Relaxed structures from a DFT study of AlMeCl2 adsorbed on a free monolayer of MoS2

They can include metastable forms and reference structures, such as a clean host or a free molecule. Learned potentials proposed many of the starting structures, and made any amorphous part.

A slab (AlCCl2H3Mo16S32), relaxed in r2SCAN+rVV10 with the first atom held:
55
Lattice="12.6927 0 0 -6.3464 10.9922 0 0 0 24" pbc="T T F"
S 1.587 0.916 5
S 4.764 0.921 5.005
S 7.922 0.922 5.008
S 11.098 0.916 5.002
S -0.003 3.658 4.989
S 3.178 3.663 5.002
S 6.343 3.66 5.04
S 9.507 3.663 5.003
S -1.591 6.411 4.986
S 1.586 6.411 4.987
S 4.759 6.404 5.003
S 7.928 6.401 5.005
S -3.18 9.159 4.99
S -0.001 9.161 4.987
S 3.172 9.162 4.993
S 6.343 9.156 5
Mo -1.587 4.58 6.542
Mo 1.582 4.58 6.544
Mo -3.173 7.328 6.546
Mo -0.003 7.327 6.541
Mo 3.168 7.329 6.546
Mo -1.59 10.071 6.543
Mo 1.583 10.073 6.548
Mo -0.003 1.831 6.552
Mo 3.172 1.831 6.559
Mo 6.342 1.817 6.583
Mo 9.515 1.832 6.562
Mo 4.744 4.585 6.575
Mo 7.941 4.583 6.578
Mo 6.344 7.326 6.558
Mo -4.762 10.075 6.552
Mo 4.756 10.075 6.554
S 1.582 0.914 8.112
S 4.746 0.889 8.112
S 7.938 0.896 8.119
S 11.105 0.914 8.113
S -0.003 3.666 8.102
S 3.148 3.666 8.113
S 6.338 3.668 8.139
S 9.541 3.667 8.111
S -1.584 6.412 8.099
S 1.579 6.412 8.1
S 4.745 6.427 8.111
S 7.943 6.426 8.113
S -3.173 9.157 8.103
S -0.004 9.154 8.101
S 3.167 9.158 8.106
S 6.344 9.161 8.111
Al 6.281 3.755 10.764
H 6.818 6.283 10.752
H 5.094 6.001 11.046
Cl 4.606 2.502 11.09
Cl 8.138 2.795 11.097
C 6.098 5.621 11.234
H 6.276 5.684 12.314
